Relaxed structures: I41/a BaAu2O4(100) on Fm-3m CdO(100)

1 cell of BaAu2O4(100) on 6 of CdO(100), with [010] along [011]; the film is strained by +3.6% and −2.9% in the plane and +0.2% along its normal. The learned potential PET-MAD placed the film on the substrate, for up to three pairs of terminations. DFT then relaxed up to 6 Å on each side of the interface, with the rest of the substrate held and the rest of the film rigid, and the same atoms of each slab alone.

The interface (24 Au, 12 Ba, 60 Cd and 108 O atoms), relaxed in r2SCAN+rVV10:
204
Lattice="6.6548 0 0 0 9.9822 0 0 0 56" pbc="T T F"
Cd 1.665 1.662 6.985
Cd 4.992 1.662 6.985
O 0 3.326 6.977
O 3.327 3.326 6.977
Cd 1.665 4.989 6.985
Cd 4.992 4.989 6.985
O 0 6.654 6.977
O 3.327 6.654 6.977
Cd 1.665 8.317 6.985
Cd 4.992 8.317 6.985
O 0 9.981 6.977
O 3.327 9.981 6.977
O 1.66 1.662 9.321
O 4.987 1.662 9.321
Cd 3.325 3.325 9.309
Cd 6.652 3.325 9.309
O 1.66 4.989 9.321
O 4.987 4.989 9.321
Cd 3.325 6.652 9.309
Cd 6.652 6.652 9.309
O 1.66 8.317 9.321
O 4.987 8.317 9.321
Cd 3.325 9.98 9.309
Cd 6.652 9.98 9.309
O 0 0 11.649
O 3.327 0 11.649
Cd 1.664 1.664 11.649
Cd 4.991 1.664 11.649
O 0 3.327 11.649
O 3.327 3.327 11.649
Cd 1.664 4.991 11.649
Cd 4.991 4.991 11.649
O 0 6.655 11.649
O 3.327 6.655 11.649
Cd 1.664 8.319 11.649
Cd 4.991 8.319 11.649
Cd 0 0 14.002
Cd 3.327 0 14.002
O 1.664 1.664 14.002
O 4.991 1.664 14.002
Cd 0 3.327 14.002
Cd 3.327 3.327 14.002
O 1.664 4.991 14.002
O 4.991 4.991 14.002
Cd 0 6.655 14.002
Cd 3.327 6.655 14.002
O 1.664 8.319 14.002
O 4.991 8.319 14.002
O 0 0 16.355
O 3.327 0 16.355
Cd 1.664 1.664 16.355
Cd 4.991 1.664 16.355
O 0 3.327 16.355
O 3.327 3.327 16.355
Cd 1.664 4.991 16.355
Cd 4.991 4.991 16.355
O 0 6.655 16.355
O 3.327 6.655 16.355
Cd 1.664 8.319 16.355
Cd 4.991 8.319 16.355
Cd 0 0 18.707
Cd 3.327 0 18.707
O 1.664 1.664 18.707
O 4.991 1.664 18.707
Cd 0 3.327 18.707
Cd 3.327 3.327 18.707
O 1.664 4.991 18.707
O 4.991 4.991 18.707
Cd 0 6.655 18.707
Cd 3.327 6.655 18.707
O 1.664 8.319 18.707
O 4.991 8.319 18.707
O 0 0 21.06
O 3.327 0 21.06
Cd 1.664 1.664 21.06
Cd 4.991 1.664 21.06
O 0 3.327 21.06
O 3.327 3.327 21.06
Cd 1.664 4.991 21.06
Cd 4.991 4.991 21.06
O 0 6.655 21.06
O 3.327 6.655 21.06
Cd 1.664 8.319 21.06
Cd 4.991 8.319 21.06
Cd 0 0 23.413
Cd 3.327 0 23.413
O 1.664 1.664 23.413
O 4.991 1.664 23.413
Cd 0 3.327 23.413
Cd 3.327 3.327 23.413
O 1.664 4.991 23.413
O 4.991 4.991 23.413
Cd 0 6.655 23.413
Cd 3.327 6.655 23.413
O 1.664 8.319 23.413
O 4.991 8.319 23.413
O 3.328 3.286 25.748
O 6.617 3.278 25.742
Cd 1.617 4.93 25.672
Cd 4.984 4.965 25.721
O 3.319 6.71 25.739
O 6.652 6.722 25.74
Cd 1.663 1.696 25.759
Cd 5.005 1.683 25.806
Cd 1.678 8.339 25.776
Cd 4.999 8.316 25.758
O 0.008 9.97 25.754
O 3.383 9.974 25.771
O 1.538 4.917 27.864
O 4.891 5.035 27.921
Cd 3.095 6.421 28.017
Cd 6.651 6.551 28.028
Cd 3.389 0.038 28.075
Cd 0.156 0.146 28.061
O 1.703 1.65 28.073
Cd 3.309 3.348 28.149
O 1.846 8.402 28.209
O 5.367 8.549 28.246
O 4.986 1.606 28.294
Cd 6.628 3.391 28.39
Au 4.462 7.697 29.849
O 6.378 6.634 30.21
O 3.036 3.614 30.269
O 6.402 3.563 30.567
O 3.067 6.65 30.813
Ba 4.774 1.697 31.247
Ba 1.395 8.584 31.402
Au 6.652 5.229 31.576
Au 3.379 4.895 31.683
O 3.391 3.262 32.794
O 0.057 6.834 32.77
O 2.498 0.767 32.878
O 5.82 9.347 32.88
Au 1.561 2.512 33.047
Au 4.898 7.594 33.114
O 0.609 4.25 33.193
O 3.976 5.848 33.343
O 6.439 1.76 33.533
O 3.11 8.346 33.582
Au 3.251 0.067 34.611
Au 6.579 0.077 34.605
Ba 5.02 3.787 34.739
Ba 1.67 6.296 34.726
O 3.39 1.805 35.611
O 0.065 8.318 35.607
O 2.624 4.304 36.127
O 5.947 5.819 36.127
Au 1.642 2.567 36.242
Au 4.969 7.558 36.239
O 0.66 0.83 36.355
O 3.986 9.294 36.353
O 6.547 3.32 36.876
O 3.218 6.801 36.868
Au 3.309 5.064 37.849
Ba 4.967 1.316 37.85
Au 6.627 5.06 37.851
Ba 1.64 8.804 37.85
O 3.392 3.326 38.826
O 0.062 6.796 38.831
O 2.62 0.828 39.346
O 5.951 9.296 39.346
Au 1.642 2.567 39.458
Au 4.97 7.558 39.462
O 0.658 4.303 39.572
O 3.987 5.822 39.574
O 6.545 1.81 40.087
O 3.22 8.311 40.096
Au 3.299 0.069 41.07
Au 6.636 0.073 41.068
Ba 4.968 3.813 41.07
Ba 1.639 6.307 41.07
O 3.39 1.805 42.05
O 0.065 8.318 42.046
O 2.624 4.304 42.566
O 5.947 5.819 42.566
Au 1.642 2.567 42.681
Au 4.969 7.558 42.677
O 0.66 0.83 42.793
O 3.986 9.294 42.791
O 6.547 3.32 43.315
O 3.218 6.801 43.307
Ba 4.945 1.306 44.207
Ba 1.624 8.814 44.238
Au 0.023 5.061 44.32
Au 3.344 5.065 44.319
O 3.458 3.352 45.327
O 0.155 6.754 45.354
O 5.982 9.237 45.623
O 2.704 0.883 45.651
Au 1.683 2.591 45.841
Au 5.031 7.499 45.85
O 0.73 4.336 46.046
O 4.103 5.747 46.047
O 6.514 1.848 46.237
O 3.229 8.272 46.233
Au 6.331 0.164 47.363
Au 3.272 9.915 47.359
Ba 5.104 3.481 47.55
Ba 1.691 7.016 47.897
O 6.347 8.41 48.223
O 3.491 1.65 48.388
Au 1.607 1.725 48.899
O 3.333 8.744 48.875
O 6.361 1.365 48.98

The strained slab of I41/a BaAu2O4(100) alone (24 Au, 12 Ba and 48 O atoms), relaxed in r2SCAN+rVV10:
84
Lattice="6.6548 0 0 0 9.9822 0 0 0 33.6" pbc="T T F"
O 0.224 6.445 7.316
Au 4.966 6.704 7.34
O 3.196 3.644 7.46
O 3.09 6.61 7.832
O 0.061 3.445 8.032
Ba 4.866 1.821 8.625
Ba 1.521 8.533 8.783
Au 3.306 4.901 8.883
Au 0.241 5.158 8.864
O 0.115 6.827 10.014
O 3.365 3.312 10.073
O 2.546 0.786 10.204
O 5.89 9.32 10.203
Au 1.569 2.518 10.418
Au 4.934 7.574 10.396
O 0.587 4.246 10.612
O 3.911 5.869 10.562
O 6.448 1.763 10.912
O 3.159 8.339 10.91
Au 3.272 0.065 11.942
Au 6.588 0.064 11.946
Ba 4.979 3.82 12.069
Ba 1.659 6.295 12.071
O 3.382 1.796 12.949
O 0.057 8.309 12.945
O 2.616 4.296 13.465
O 5.939 5.81 13.465
Au 1.634 2.558 13.58
Au 4.961 7.55 13.577
O 0.652 0.822 13.693
O 3.978 9.285 13.691
O 6.539 3.312 14.214
O 3.21 6.792 14.206
Ba 4.959 1.308 15.188
Au 3.301 5.056 15.187
Au 6.619 5.051 15.189
Ba 1.632 8.795 15.188
O 3.384 3.318 16.164
O 0.055 6.787 16.169
O 2.612 0.819 16.684
O 5.943 9.287 16.684
Au 1.634 2.559 16.796
Au 4.962 7.549 16.8
O 0.651 4.294 16.91
O 3.979 5.813 16.912
O 6.537 1.801 17.425
O 3.212 8.303 17.434
Au 3.291 0.06 18.408
Au 6.628 0.064 18.406
Ba 4.96 3.804 18.408
Ba 1.632 6.299 18.407
O 3.382 1.796 19.388
O 0.057 8.309 19.383
O 2.616 4.296 19.904
O 5.939 5.81 19.904
Au 1.634 2.558 20.019
Au 4.961 7.55 20.015
O 0.652 0.822 20.131
O 3.978 9.285 20.129
O 3.21 6.792 20.645
O 6.539 3.312 20.653
Ba 4.937 1.297 21.545
Ba 1.617 8.805 21.576
Au 0.015 5.053 21.658
Au 3.336 5.056 21.657
O 3.45 3.344 22.665
O 0.148 6.746 22.692
O 2.696 0.874 22.989
O 5.974 9.228 22.96
Au 1.675 2.582 23.179
Au 5.023 7.49 23.188
O 0.722 4.327 23.384
O 4.096 5.739 23.385
O 6.507 1.839 23.575
O 3.222 8.264 23.571
Au 6.323 0.155 24.701
Au 3.264 9.906 24.698
Ba 5.096 3.472 24.888
Ba 1.683 7.007 25.235
O 6.339 8.401 25.561
O 3.483 1.641 25.726
Au 1.599 1.716 26.237
O 3.325 8.735 26.213
O 6.353 1.356 26.318

The interface (24 Au, 12 Ba, 60 Cd and 108 O atoms), relaxed in r2SCAN+rVV10:
204
Lattice="6.6548 0 0 0 9.9822 0 0 0 56" pbc="T T F"
Cd 1.665 1.662 6.92
Cd 4.992 1.662 6.92
O 0 3.326 6.912
O 3.327 3.326 6.912
Cd 1.665 4.989 6.92
Cd 4.992 4.989 6.92
O 0 6.654 6.912
O 3.327 6.654 6.912
Cd 1.665 8.317 6.92
Cd 4.992 8.317 6.92
O 0 9.981 6.912
O 3.327 9.981 6.912
Cd 3.325 3.325 9.243
Cd 6.652 3.325 9.243
Cd 3.325 6.652 9.243
Cd 6.652 6.652 9.243
Cd 3.325 9.98 9.243
Cd 6.652 9.98 9.243
O 1.66 1.662 9.256
O 4.987 1.662 9.256
O 1.66 4.989 9.256
O 4.987 4.989 9.256
O 1.66 8.317 9.256
O 4.987 8.317 9.256
O 0 0 11.584
O 3.327 0 11.584
Cd 1.664 1.664 11.584
Cd 4.991 1.664 11.584
O 0 3.327 11.584
O 3.327 3.327 11.584
Cd 1.664 4.991 11.584
Cd 4.991 4.991 11.584
O 0 6.655 11.584
O 3.327 6.655 11.584
Cd 1.664 8.319 11.584
Cd 4.991 8.319 11.584
Cd 0 0 13.937
Cd 3.327 0 13.937
O 1.664 1.664 13.937
O 4.991 1.664 13.937
Cd 0 3.327 13.937
Cd 3.327 3.327 13.937
O 1.664 4.991 13.937
O 4.991 4.991 13.937
Cd 0 6.655 13.937
Cd 3.327 6.655 13.937
O 1.664 8.319 13.937
O 4.991 8.319 13.937
O 0 0 16.29
O 3.327 0 16.29
Cd 1.664 1.664 16.29
Cd 4.991 1.664 16.29
O 0 3.327 16.29
O 3.327 3.327 16.29
Cd 1.664 4.991 16.29
Cd 4.991 4.991 16.29
O 0 6.655 16.29
O 3.327 6.655 16.29
Cd 1.664 8.319 16.29
Cd 4.991 8.319 16.29
Cd 0 0 18.642
Cd 3.327 0 18.642
O 1.664 1.664 18.642
O 4.991 1.664 18.642
Cd 0 3.327 18.642
Cd 3.327 3.327 18.642
O 1.664 4.991 18.642
O 4.991 4.991 18.642
Cd 0 6.655 18.642
Cd 3.327 6.655 18.642
O 1.664 8.319 18.642
O 4.991 8.319 18.642
O 0 0 20.995
O 3.327 0 20.995
Cd 1.664 1.664 20.995
Cd 4.991 1.664 20.995
O 0 3.327 20.995
O 3.327 3.327 20.995
Cd 1.664 4.991 20.995
Cd 4.991 4.991 20.995
O 0 6.655 20.995
O 3.327 6.655 20.995
Cd 1.664 8.319 20.995
Cd 4.991 8.319 20.995
Cd 0 0 23.348
Cd 3.327 0 23.348
O 1.664 1.664 23.348
O 4.991 1.664 23.348
Cd 0 3.327 23.348
Cd 3.327 3.327 23.348
O 1.664 4.991 23.348
O 4.991 4.991 23.348
Cd 0 6.655 23.348
Cd 3.327 6.655 23.348
O 1.664 8.319 23.348
O 4.991 8.319 23.348
O 6.631 6.62 25.641
O 0.022 0.032 25.657
O 3.305 0.032 25.688
Cd 1.673 1.661 25.679
Cd 5.012 1.671 25.688
O 0.067 3.317 25.735
O 3.313 3.309 25.707
Cd 1.679 5.021 25.736
Cd 4.98 5.018 25.686
O 3.31 6.635 25.669
Cd 1.661 8.291 25.651
Cd 4.958 8.27 25.662
O 4.951 8.201 27.949
O 1.496 8.322 27.858
O 5.116 1.583 27.956
Cd 0.011 3.366 28.044
Cd 3.477 3.513 27.994
O 5.01 5.03 28.019
Cd 6.636 6.638 27.992
Cd 6.516 9.819 27.977
Cd 3.408 9.916 27.973
O 1.642 5.043 28.134
Cd 3.248 6.742 28.339
O 2.186 1.89 28.458
Au 1.209 1.124 30.028
O 2.657 9.696 30.019
O 0.147 2.791 30.162
O 2.939 6.776 30.533
O 6.262 0.138 30.783
Ba 4.604 2.03 31.319
Ba 1.368 4.775 31.287
Au 3.106 8.471 31.516
Au 6.353 8.358 31.599
O 6.407 6.528 32.346
O 3.197 0.156 32.63
O 2.286 2.643 32.895
O 5.647 4.055 32.874
Au 4.672 5.79 32.996
Au 1.395 0.884 33.082
O 3.711 7.528 33.166
O 0.521 9.078 33.283
O 6.245 1.597 33.597
O 2.933 5.043 33.61
Au 3.039 3.33 34.614
Au 6.352 3.315 34.601
Ba 1.413 7.005 34.661
Ba 4.728 9.563 34.678
O 3.149 1.581 35.589
O 6.475 5.051 35.593
O 5.708 7.55 36.109
O 2.377 9.065 36.109
Au 1.399 0.822 36.221
Au 4.727 5.812 36.224
O 0.416 2.557 36.334
O 3.745 4.076 36.336
O 6.302 0.065 36.85
O 2.977 6.566 36.858
Ba 4.725 2.068 37.832
Ba 1.397 4.562 37.832
Au 3.057 8.306 37.832
Au 6.393 8.31 37.831
O 3.147 0.06 38.812
O 6.477 6.572 38.808
O 2.381 2.559 39.328
O 5.705 4.074 39.328
Au 1.399 0.821 39.444
Au 4.726 5.813 39.44
O 3.743 7.548 39.554
O 0.417 9.068 39.556
O 6.305 1.575 40.078
O 2.975 5.056 40.069
Au 3.066 3.319 41.05
Au 6.384 3.314 41.052
Ba 1.398 7.059 41.052
Ba 4.724 9.553 41.051
O 3.149 1.581 42.027
O 6.475 5.051 42.032
O 5.708 7.55 42.548
O 2.377 9.065 42.547
Au 1.399 0.822 42.659
Au 4.727 5.812 42.663
O 0.416 2.557 42.773
O 3.745 4.076 42.775
O 6.302 0.065 43.289
O 2.977 6.566 43.297
Ba 4.736 2.06 44.262
Ba 1.411 4.577 44.259
Au 3.091 8.316 44.269
Au 6.416 8.311 44.278
O 3.235 0.058 45.239
O 6.493 6.582 45.273
O 2.393 2.577 45.676
O 5.629 4.093 45.717
Au 1.486 0.813 45.846
Au 4.703 5.857 45.873
O 3.771 7.611 46.008
O 0.497 9.055 45.992
O 6.413 1.576 46.469
O 2.946 5.134 46.507
Au 3.092 3.31 47.409
Au 6.562 3.323 47.394
Ba 1.366 7.038 47.534
Ba 4.828 9.685 47.557
O 3.185 1.489 48.089
O 0.103 4.899 48.544
O 5.724 7.509 48.727
Au 4.96 5.713 48.848
O 3.771 4.177 49.059

The strained slab of I41/a BaAu2O4(100) alone (24 Au, 12 Ba and 48 O atoms), relaxed in r2SCAN+rVV10:
84
Lattice="6.6548 0 0 0 9.9822 0 0 0 33.6" pbc="T T F"
O 2.506 9.25 7.163
Au 1.131 0.601 7.42
O 0.447 2.442 7.667
O 5.909 0.046 7.811
O 2.845 6.554 8.113
Ba 4.718 2.125 8.741
Ba 1.277 4.655 8.739
Au 3.098 8.334 8.815
Au 6.091 8.382 8.875
O 6.324 6.609 9.74
O 3.22 0.152 9.763
O 2.345 2.615 10.258
O 5.652 4.089 10.262
Au 1.43 0.859 10.358
Au 4.633 5.811 10.406
O 0.524 9.07 10.479
O 3.686 7.554 10.564
O 6.294 1.581 10.956
O 2.895 5.039 11.009
Au 3.035 3.32 11.985
Au 6.371 3.308 11.967
Ba 1.373 7.044 11.985
Ba 4.717 9.571 11.994
O 3.15 1.573 12.946
O 6.476 5.042 12.95
O 5.709 7.542 13.466
O 2.378 9.056 13.466
Au 1.4 0.814 13.578
Au 4.728 5.804 13.581
O 0.417 2.549 13.691
O 3.746 4.068 13.693
O 6.303 0.056 14.207
O 2.978 6.558 14.215
Ba 4.726 2.059 15.189
Ba 1.398 4.553 15.189
Au 3.058 8.297 15.19
Au 6.394 8.301 15.188
O 3.148 0.051 16.169
O 6.478 6.564 16.165
O 2.382 2.551 16.685
O 5.706 4.065 16.685
Au 1.4 0.813 16.801
Au 4.727 5.805 16.797
O 3.744 7.54 16.911
O 0.418 9.059 16.913
O 6.306 1.566 17.435
O 2.976 5.047 17.426
Au 3.067 3.31 18.407
Au 6.385 3.306 18.409
Ba 1.399 7.05 18.409
Ba 4.725 9.544 18.408
O 3.15 1.573 19.384
O 6.476 5.042 19.389
O 5.709 7.542 19.905
O 2.378 9.056 19.904
Au 1.4 0.814 20.016
Au 4.728 5.804 20.02
O 0.417 2.549 20.13
O 3.746 4.068 20.132
O 6.303 0.056 20.646
O 2.978 6.558 20.654
Ba 4.737 2.051 21.619
Ba 1.412 4.569 21.616
Au 3.092 8.308 21.625
Au 6.417 8.303 21.635
O 3.236 0.049 22.596
O 6.494 6.574 22.63
O 2.395 2.568 23.033
O 5.63 4.084 23.074
Au 1.487 0.804 23.203
Au 4.704 5.848 23.23
O 0.498 9.046 23.348
O 3.772 7.603 23.365
O 6.414 1.567 23.826
O 2.947 5.125 23.864
Au 3.093 3.301 24.766
Au 6.563 3.314 24.751
Ba 1.367 7.029 24.891
Ba 4.829 9.676 24.914
O 3.186 1.48 25.447
O 0.104 4.89 25.901
O 5.725 7.5 26.084
Au 4.961 5.705 26.205
O 3.772 4.169 26.415

The interface (24 Au, 12 Ba, 60 Cd and 108 O atoms), relaxed in r2SCAN+rVV10:
204
Lattice="6.6548 0 0 0 9.9822 0 0 0 56" pbc="T T F"
Cd 1.665 1.662 6.843
Cd 4.992 1.662 6.843
O 0 3.326 6.836
O 3.327 3.326 6.836
Cd 1.665 4.989 6.843
Cd 4.992 4.989 6.843
O 0 6.654 6.836
O 3.327 6.654 6.836
Cd 1.665 8.317 6.843
Cd 4.992 8.317 6.843
O 0 9.981 6.836
O 3.327 9.981 6.836
O 1.66 1.662 9.179
O 4.987 1.662 9.179
Cd 3.325 3.325 9.167
Cd 6.652 3.325 9.167
O 1.66 4.989 9.179
O 4.987 4.989 9.179
Cd 3.325 6.652 9.167
Cd 6.652 6.652 9.167
O 1.66 8.317 9.179
O 4.987 8.317 9.179
Cd 3.325 9.98 9.167
Cd 6.652 9.98 9.167
O 0 0 11.507
O 3.327 0 11.507
Cd 1.664 1.664 11.507
Cd 4.991 1.664 11.507
O 0 3.327 11.507
O 3.327 3.327 11.507
Cd 1.664 4.991 11.507
Cd 4.991 4.991 11.507
O 0 6.655 11.507
O 3.327 6.655 11.507
Cd 1.664 8.319 11.507
Cd 4.991 8.319 11.507
Cd 0 0 13.86
Cd 3.327 0 13.86
O 1.664 1.664 13.86
O 4.991 1.664 13.86
Cd 0 3.327 13.86
Cd 3.327 3.327 13.86
O 1.664 4.991 13.86
O 4.991 4.991 13.86
Cd 0 6.655 13.86
Cd 3.327 6.655 13.86
O 1.664 8.319 13.86
O 4.991 8.319 13.86
O 0 0 16.213
O 3.327 0 16.213
Cd 1.664 1.664 16.213
Cd 4.991 1.664 16.213
O 0 3.327 16.213
O 3.327 3.327 16.213
Cd 1.664 4.991 16.213
Cd 4.991 4.991 16.213
O 0 6.655 16.213
O 3.327 6.655 16.213
Cd 1.664 8.319 16.213
Cd 4.991 8.319 16.213
Cd 0 0 18.566
Cd 3.327 0 18.566
O 1.664 1.664 18.566
O 4.991 1.664 18.566
Cd 0 3.327 18.566
Cd 3.327 3.327 18.566
O 1.664 4.991 18.566
O 4.991 4.991 18.566
Cd 0 6.655 18.566
Cd 3.327 6.655 18.566
O 1.664 8.319 18.566
O 4.991 8.319 18.566
O 0 0 20.918
O 3.327 0 20.918
Cd 1.664 1.664 20.918
Cd 4.991 1.664 20.918
O 0 3.327 20.918
O 3.327 3.327 20.918
Cd 1.664 4.991 20.918
Cd 4.991 4.991 20.918
O 0 6.655 20.918
O 3.327 6.655 20.918
Cd 1.664 8.319 20.918
Cd 4.991 8.319 20.918
Cd 0 0 23.271
Cd 3.327 0 23.271
O 1.664 1.664 23.271
O 4.991 1.664 23.271
Cd 0 3.327 23.271
Cd 3.327 3.327 23.271
O 1.664 4.991 23.271
O 4.991 4.991 23.271
Cd 0 6.655 23.271
Cd 3.327 6.655 23.271
O 1.664 8.319 23.271
O 4.991 8.319 23.271
O 3.338 0.032 25.611
O 6.647 0.027 25.614
Cd 1.665 1.669 25.619
Cd 4.988 1.675 25.649
O 3.323 3.323 25.577
O 6.652 3.327 25.578
Cd 1.667 4.984 25.605
Cd 4.982 4.991 25.612
O 0.007 6.634 25.577
O 3.316 6.633 25.581
Cd 1.672 8.327 25.61
Cd 4.983 8.319 25.559
O 4.977 8.281 27.727
O 1.677 8.295 27.843
O 1.667 1.727 27.923
Cd 3.317 3.346 27.949
Cd 6.653 3.348 27.933
O 1.657 4.92 27.925
O 4.97 4.953 27.903
Cd 0.021 6.633 27.918
Cd 0.024 0.015 27.973
Cd 3.31 0.019 28.004
O 4.99 1.798 28.018
Cd 3.294 6.637 27.996
O 6.534 6.891 30.115
O 6.35 9.69 30.118
O 3.645 9.683 30.18
O 3.436 6.926 30.288
Au 5 8.238 30.254
Ba 4.969 1.496 31.392
Au 3.372 5.26 31.363
Ba 1.639 8.773 31.446
Au 0.33 5.533 31.476
O 3.399 3.486 32.296
O 0.055 6.964 32.898
O 2.696 0.972 32.966
Au 1.705 2.699 33.003
O 0.699 4.399 33.08
O 5.88 9.494 33.077
O 4.027 5.982 33.235
Au 4.941 7.74 33.213
O 6.626 1.957 33.689
O 3.188 8.481 33.775
Ba 5.082 3.968 34.649
Au 0.058 0.247 34.716
Au 3.362 0.242 34.71
Ba 1.757 6.421 34.777
O 3.514 1.975 35.68
O 0.189 8.488 35.676
O 2.748 4.475 36.196
O 6.072 5.989 36.196
Au 1.766 2.737 36.312
Au 5.093 7.729 36.308
O 0.784 1.001 36.424
O 4.11 9.464 36.422
O 0.017 3.491 36.946
O 3.342 6.971 36.937
Ba 5.091 1.487 37.919
Au 0.096 5.23 37.92
Au 3.433 5.234 37.918
Ba 1.765 8.974 37.919
O 3.516 3.497 38.895
O 0.187 6.966 38.9
O 2.744 0.998 39.415
O 6.075 9.466 39.416
Au 1.766 2.738 39.527
Au 5.094 7.728 39.531
O 0.783 4.473 39.641
O 4.112 5.992 39.643
O 0.015 1.98 40.157
O 3.344 8.482 40.165
Au 0.106 0.243 41.137
Au 3.424 0.239 41.139
Ba 5.092 3.983 41.139
Ba 1.764 6.478 41.139
O 3.514 1.975 42.119
O 0.189 8.488 42.115
O 2.748 4.475 42.635
O 6.072 5.989 42.635
Au 5.093 7.729 42.747
Au 1.766 2.737 42.75
O 0.784 1.001 42.862
O 4.11 9.464 42.86
O 0.017 3.491 43.384
O 3.342 6.971 43.376
Ba 5.105 1.442 44.3
Au 0.134 5.238 44.352
Au 3.506 5.232 44.36
Ba 1.751 8.911 44.42
O 3.67 3.491 45.31
O 0.212 6.947 45.388
O 2.794 0.967 45.762
Au 1.901 2.754 45.823
O 0.998 4.51 45.98
O 6.134 9.431 45.975
O 4.172 5.959 46.105
Au 5.128 7.707 46.062
O 0.112 2.039 46.228
O 3.403 8.45 46.764
Au 3.349 0.304 47.611
Au 6.618 0.576 47.59
Ba 1.886 6.317 47.733
Ba 5.188 3.732 47.868
O 3.326 1.843 48.792
O 3.134 4.578 48.934
Au 1.809 3.158 48.99
O 0.393 1.717 49.094
O 0.498 4.583 49.104

The strained slab of I41/a BaAu2O4(100) alone (24 Au, 12 Ba and 48 O atoms), relaxed in r2SCAN+rVV10:
84
Lattice="6.6548 0 0 0 9.9822 0 0 0 33.6" pbc="T T F"
O 6.428 6.785 7.263
O 6.317 9.611 7.311
Au 5.002 8.199 7.353
O 3.7 9.631 7.445
O 3.5 6.895 7.557
Ba 1.653 8.784 8.574
Ba 4.952 1.422 8.654
Au 3.515 5.372 8.743
Au 0.193 5.609 8.74
O 3.466 3.544 9.615
O 0.102 7.029 10.134
O 2.694 1.024 10.23
Au 1.73 2.773 10.272
O 0.707 4.478 10.346
O 5.909 9.515 10.326
Au 4.969 7.777 10.498
O 4.046 6.013 10.607
O 6.652 1.987 10.923
O 3.209 8.525 11.012
Ba 5.107 3.956 11.935
Au 0.072 0.282 11.972
Au 3.364 0.281 11.969
Ba 1.75 6.464 12.063
O 3.506 2.01 12.95
O 0.18 8.523 12.945
O 2.74 4.51 13.466
O 6.063 6.025 13.465
Au 1.758 2.772 13.581
Au 5.085 7.764 13.577
O 0.776 1.036 13.693
O 4.102 9.499 13.691
O 0.008 3.526 14.215
O 3.334 7.007 14.207
Ba 5.083 1.522 15.189
Au 0.088 5.265 15.189
Au 3.425 5.27 15.187
Ba 1.756 9.01 15.189
O 3.508 3.532 16.165
O 0.178 7.002 16.169
O 2.736 1.034 16.685
O 6.067 9.501 16.685
Au 1.757 2.773 16.797
Au 5.085 7.763 16.8
O 0.774 4.508 16.91
O 4.103 6.027 16.913
O 0.006 2.016 17.426
O 3.336 8.517 17.434
Au 0.097 0.279 18.407
Au 3.415 0.274 18.409
Ba 5.083 4.019 18.408
Ba 1.755 6.513 18.408
O 3.506 2.01 19.389
O 0.18 8.523 19.384
O 2.74 4.51 19.904
O 6.063 6.025 19.904
Au 1.758 2.772 20.02
Au 5.085 7.764 20.016
O 0.776 1.036 20.132
O 4.102 9.499 20.13
O 3.334 7.007 20.645
O 0.008 3.526 20.654
Ba 5.096 1.477 21.569
Au 0.126 5.274 21.622
Au 3.497 5.268 21.63
Ba 1.742 8.947 21.689
O 3.662 3.527 22.579
O 0.203 6.983 22.657
O 2.786 1.002 23.031
Au 1.893 2.79 23.093
O 0.99 4.545 23.25
O 6.125 9.466 23.244
Au 5.12 7.742 23.332
O 4.163 5.994 23.375
O 0.103 2.075 23.497
O 3.394 8.485 24.034
Au 3.341 0.34 24.881
Au 6.61 0.611 24.859
Ba 1.878 6.353 25.002
Ba 5.18 3.768 25.137
O 3.318 1.878 26.062
O 3.125 4.613 26.203
Au 1.801 3.193 26.259
O 0.384 1.752 26.364
O 0.49 4.618 26.373
